Relaxed point defects in CdP2 (P43212)

Each is one defect in a periodic cell, named by the atoms that it adds and removes. Nearby atoms may have rearranged, and its site needn't be the most stable one. Unless it was free, the lattice is the bulk crystal's, which may come from another functional.

P in place of one Cd atom (Cd31P65, charge +2, atomic moments summing to 0.5 μB), relaxed in r2SCAN:
96
Lattice="10.6356 0 0 0 10.6356 0 0 0 19.8375" pbc="T T T"
Cd 8.478 0.84 0.792
Cd 3.383 0.798 0.903
Cd 3.311 6.123 0.971
Cd 8.605 6.181 1.008
P 1.411 4.31 1.239
P 6.805 9.607 1.307
P 1.552 9.678 1.29
P 6.78 4.301 1.366
P 10.507 0.042 2.337
P 2.311 2.726 2.416
P 7.814 2.721 2.44
P 10.538 5.194 2.535
P 2.513 8.136 2.464
P 7.947 8.217 2.516
P 5.195 10.508 2.509
P 5.099 5.1 2.59
P 9.61 3.513 3.557
P 4.175 8.979 3.649
P 0.6 1.857 3.671
P 4.038 3.574 3.723
P 9.577 9.188 3.684
Cd 6.01 7.174 4.02
Cd 5.949 1.814 4.054
Cd 0.671 7.246 4.06
Cd 8.902 4.503 5.936
Cd 3.488 4.649 5.973
Cd 3.557 9.882 5.951
Cd 8.862 10.015 5.995
P 7.048 6.387 6.205
P 6.971 1.119 6.271
P 1.659 6.448 6.27
P 1.774 1.097 6.406
P 0.161 5.401 7.435
P 5.513 5.409 7.384
P 7.922 8.047 7.408
P 0.182 0.138 7.498
P 5.484 0.078 7.451
P 7.882 2.718 7.481
P 2.562 2.776 7.524
P 2.563 8.054 7.484
P 6.396 3.806 8.615
P 1.056 9.09 8.643
P 6.414 9.067 8.591
P 1.041 3.803 8.673
Cd 4.601 1.982 9.023
Cd 9.846 1.999 9.034
Cd 4.563 7.27 8.964
Cd 9.844 7.285 8.975
Cd 2.011 4.522 10.925
Cd 7.318 4.502 10.907
Cd 1.994 9.818 10.905
Cd 7.315 9.808 10.882
P 3.796 1.025 11.231
P 9.117 1.014 11.245
P 3.822 6.349 11.224
P 9.127 6.342 11.226
P 0.115 0.129 12.435
P 5.429 0.123 12.414
P 2.773 2.537 12.398
P 8.084 2.528 12.399
P 0.116 5.452 12.428
P 5.437 5.451 12.427
P 2.781 7.855 12.392
P 8.094 7.855 12.386
P 1.145 1.641 13.592
P 6.451 1.631 13.582
P 1.15 6.961 13.582
P 6.464 6.966 13.58
Cd 4.655 3.478 13.928
Cd 9.969 3.478 13.92
Cd 4.65 8.797 13.933
Cd 9.969 8.789 13.926
Cd 1.861 0.677 15.833
Cd 7.15 0.67 15.828
Cd 1.846 6.014 15.836
Cd 7.151 6.02 15.833
P 3.677 4.199 16.177
P 8.985 4.214 16.16
P 3.688 9.505 16.205
P 8.983 9.492 16.178
P 8.076 2.589 17.34
P 5.17 5.246 17.343
P 10.483 5.251 17.329
P 10.486 10.55 17.316
P 2.788 2.572 17.375
P 2.77 7.89 17.402
P 8.085 7.882 17.397
P 5.189 10.548 17.365
P 9.588 1.547 18.491
P 4.316 1.572 18.54
P 4.272 6.844 18.568
P 9.586 6.845 18.572
Cd 0.777 3.344 18.783
Cd 0.777 8.682 18.848
Cd 6.149 3.397 18.862
Cd 6.113 8.645 18.872

One Cd vacancy (Cd63P128, charge -2), relaxed in r2SCAN:
191
Lattice="10.6356 10.6356 0 -10.6356 10.6356 0 0 0 19.8375" pbc="T T T"
Cd -1.968 6.114 0.984
Cd 3.312 6.082 0.966
Cd -1.994 11.447 0.967
Cd 3.349 11.446 0.968
Cd -7.37 11.528 1.035
Cd -1.988 16.784 0.972
Cd 3.324 16.792 0.973
Cd 8.782 11.467 1.101
P -3.812 4.311 1.296
P -9.148 9.638 1.316
P -3.805 9.614 1.303
P 1.528 9.608 1.295
P 6.877 9.632 1.292
P -3.79 14.933 1.291
P 1.523 14.931 1.294
P 1.541 4.248 1.352
P -8.085 8.12 2.449
P -2.743 2.831 2.472
P -0.132 5.145 2.508
P -2.764 8.106 2.462
P 2.564 8.1 2.454
P 7.876 8.113 2.466
P -5.432 10.515 2.495
P -0.103 10.5 2.494
P 5.234 10.509 2.491
P -2.767 13.423 2.461
P 2.561 13.425 2.458
P -5.416 15.823 2.492
P -0.096 15.827 2.501
P 5.202 15.841 2.496
P 2.449 2.737 2.608
P 0.015 21.224 2.665
P -6.483 14.309 3.628
P -1.115 19.661 3.644
P -1.064 3.573 3.664
P -6.469 9.016 3.665
P -1.131 8.99 3.661
P 4.19 9.002 3.651
P -1.137 14.319 3.656
P 4.188 14.319 3.659
Cd 0.667 7.104 3.968
Cd -4.659 7.181 4.01
Cd 6.001 7.153 3.982
Cd -4.681 12.5 4
Cd 0.675 12.48 3.992
Cd 6.04 12.491 3.977
Cd 0.67 17.835 3.997
Cd -1.823 4.62 5.823
Cd 3.457 4.592 5.897
Cd -1.859 9.963 5.909
Cd 3.485 9.955 5.912
Cd 8.854 9.978 5.905
Cd -7.318 10.102 5.852
Cd -1.852 15.286 5.911
Cd 3.473 15.288 5.911
P -9.152 11.894 6.129
P -3.671 6.449 6.253
P 1.635 6.448 6.251
P -3.698 11.776 6.254
P 1.637 11.771 6.255
P 6.97 11.772 6.252
P -3.688 17.095 6.257
P 1.638 17.101 6.254
P 2.511 2.728 7.432
P -5.182 5.422 7.415
P 0.124 5.414 7.408
P -8.098 8.112 7.431
P 2.531 8.076 7.449
P 7.856 8.084 7.449
P -5.223 10.734 7.383
P 0.128 10.736 7.414
P 5.459 10.74 7.41
P -10.478 10.761 7.413
P 7.859 13.407 7.443
P -5.193 16.045 7.408
P 0.132 16.06 7.413
P -2.795 8.082 7.456
P -2.792 13.4 7.454
P 2.533 13.397 7.456
P 1.032 3.796 8.61
P -4.309 9.129 8.602
P 1.025 9.11 8.615
P 6.349 9.111 8.614
P -4.299 14.427 8.622
P 1.026 14.434 8.616
P 6.35 14.428 8.61
P 1.027 19.746 8.617
Cd -0.8 1.976 8.925
Cd -6.146 7.312 8.925
Cd -0.814 7.284 8.933
Cd 4.51 7.293 8.94
Cd -6.166 12.621 8.922
Cd -0.817 12.622 8.944
Cd 4.519 12.616 8.944
Cd -0.807 17.948 8.95
Cd -3.327 4.503 10.86
Cd 1.983 4.498 10.852
Cd -8.649 9.824 10.857
Cd -3.344 9.821 10.858
Cd 1.988 9.82 10.864
Cd 7.314 9.828 10.862
Cd -3.334 15.142 10.866
Cd 1.989 15.147 10.867
P -1.513 6.343 11.212
P 3.798 6.343 11.211
P -6.834 11.665 11.213
P -1.522 11.66 11.209
P 3.805 11.66 11.211
P 9.122 11.672 11.21
P -1.519 16.98 11.214
P 3.803 16.989 11.205
P 0.106 0.128 12.411
P -5.212 5.445 12.405
P 0.108 5.441 12.415
P 5.42 5.445 12.415
P -2.555 7.847 12.371
P 2.763 7.846 12.377
P -5.215 10.761 12.416
P 0.104 10.762 12.408
P 5.427 10.76 12.414
P -7.872 13.167 12.379
P -2.556 13.164 12.375
P 2.765 13.165 12.372
P 8.082 13.169 12.378
P 0.106 16.081 12.415
P -2.554 18.485 12.378
P 2.766 18.487 12.377
P 1.14 1.631 13.58
P -4.176 6.947 13.575
P 1.138 6.949 13.58
P 6.456 6.951 13.578
P -4.18 12.267 13.579
P 1.14 12.268 13.573
P 6.46 12.267 13.579
P 1.141 17.588 13.577
Cd -0.675 3.47 13.926
Cd -5.991 8.788 13.925
Cd -0.677 8.789 13.915
Cd 4.642 8.789 13.918
Cd -5.996 14.108 13.923
Cd -0.677 14.107 13.917
Cd 4.647 14.108 13.914
Cd -0.672 19.431 13.919
Cd -3.467 5.985 15.839
Cd 1.838 5.986 15.846
Cd -3.487 11.309 15.846
Cd 1.845 11.307 15.835
Cd 7.175 11.321 15.848
Cd -3.478 16.63 15.844
Cd 1.845 16.634 15.84
Cd -8.798 11.319 15.854
P -1.631 4.175 16.187
P 3.682 4.181 16.181
P -6.956 9.5 16.177
P -1.64 9.497 16.173
P 3.684 9.496 16.177
P 9.007 9.501 16.177
P -1.64 14.812 16.175
P 3.681 14.815 16.169
P 5.19 5.215 17.345
P -5.455 10.534 17.35
P -0.13 10.53 17.335
P 5.193 10.531 17.335
P -0.131 15.848 17.334
P 5.189 15.844 17.334
P -2.516 2.548 17.401
P -0.124 5.204 17.354
P -7.854 7.876 17.38
P -2.535 7.872 17.376
P 2.786 7.872 17.379
P 10.508 10.532 17.353
P -7.852 13.197 17.39
P -2.54 13.192 17.38
P 2.784 13.19 17.371
P -2.528 18.511 17.375
P -6.349 6.83 18.534
P -1.033 6.833 18.54
P 4.29 6.84 18.547
P -1.032 12.152 18.537
P 4.291 12.155 18.532
P -1.025 17.472 18.537
P -1.026 1.505 18.576
P -6.366 12.145 18.564
Cd 0.813 3.328 18.945
Cd -4.514 8.649 18.891
Cd 0.807 8.643 18.885
Cd 6.138 8.658 18.901
Cd -4.529 13.956 18.895
Cd 0.809 13.968 18.882
Cd 6.134 13.969 18.896
Cd 0.816 19.295 18.92
